Relaxed structures: In0.6875Ga0.3125As/In0.6875Al0.3125As on In0.75Al0.25As(001)

Each layer is strained to the substrate's lattice, and an alloy is one quasirandom cell.

A superlattice of the two layers (Al6As48Ga6In36), relaxed in r2SCAN:
96
Lattice="8.4584 0 0 0 8.4584 0 0 0 35.5143" pbc="T T T"
In 0.011 4.219 0.665
In 4.22 4.219 0.715
In 0.01 0.009 0.788
Ga 4.22 0.008 0.755
As 2.234 0.009 2.218
As 6.226 0.017 2.19
As 2.103 4.221 2.227
As 6.357 4.211 2.197
In 6.307 6.336 3.701
In 2.156 2.123 3.775
In 6.304 2.123 3.763
In 2.159 6.337 3.753
As 8.439 6.353 5.198
As 8.455 2.108 5.252
As 4.259 6.239 5.32
As 4.233 2.225 5.374
Ga 4.251 4.257 6.78
In 8.433 4.254 6.759
In 4.252 8.44 6.757
In 8.43 8.436 6.757
As 2.217 4.329 8.169
As 2.112 8.361 8.237
As 6.341 0.001 8.324
As 6.238 4.231 8.257
In 2.146 2.128 9.616
Ga 6.306 2.121 9.625
Ga 2.15 6.336 9.607
Ga 6.312 6.338 9.616
As 0.002 6.302 10.886
As 8.356 2.154 10.974
As 4.232 6.421 10.994
As 4.325 2.032 11.081
Ga 4.255 8.433 12.44
In 8.439 8.433 12.414
In 4.251 4.251 12.494
In 8.432 4.254 12.525
As 2.212 8.453 13.826
As 6.251 8.428 13.879
As 2.13 4.23 14.011
As 6.324 4.247 14.067
In 6.301 2.049 15.48
In 2.159 2.052 15.457
In 2.159 6.402 15.468
In 6.302 6.401 15.53
As 0.009 2.066 16.944
As 0.018 6.388 16.973
As 4.221 1.993 17.072
As 4.212 6.462 17.1
In 0.012 4.218 18.43
Al 4.22 0.007 18.521
In 4.22 4.219 18.479
In 0.011 0.008 18.554
As 6.226 0.016 19.949
As 2.235 0.008 19.98
As 2.104 4.221 19.994
As 6.358 4.212 19.962
In 2.154 2.119 21.54
In 6.307 2.119 21.524
In 2.157 6.339 21.518
In 6.31 6.338 21.465
As 8.455 2.108 23.018
As 8.439 6.353 22.966
As 4.236 2.221 23.135
As 4.259 6.237 23.083
Al 4.251 4.251 24.531
In 8.431 4.252 24.527
In 4.255 8.438 24.52
In 8.429 8.438 24.523
As 2.222 4.335 25.926
As 6.23 4.232 26.023
As 2.113 8.357 26.003
As 6.343 0.001 26.101
In 2.151 2.132 27.371
Al 6.31 2.127 27.376
Al 2.148 6.332 27.368
Al 6.313 6.334 27.372
As 0.001 6.302 28.626
As 8.358 2.154 28.721
As 4.231 6.431 28.737
As 4.335 2.03 28.833
In 4.25 4.255 30.238
Al 4.25 8.436 30.195
In 8.439 8.432 30.164
In 8.435 4.256 30.273
As 6.248 8.43 31.624
As 2.21 8.453 31.574
As 2.132 4.233 31.761
As 6.323 4.248 31.814
In 6.304 2.049 33.228
In 2.155 2.051 33.206
In 2.156 6.405 33.219
In 6.305 6.404 33.277
As 0.008 2.069 34.694
As 0.017 6.389 34.724
As 4.22 1.996 34.816
As 4.213 6.46 34.845
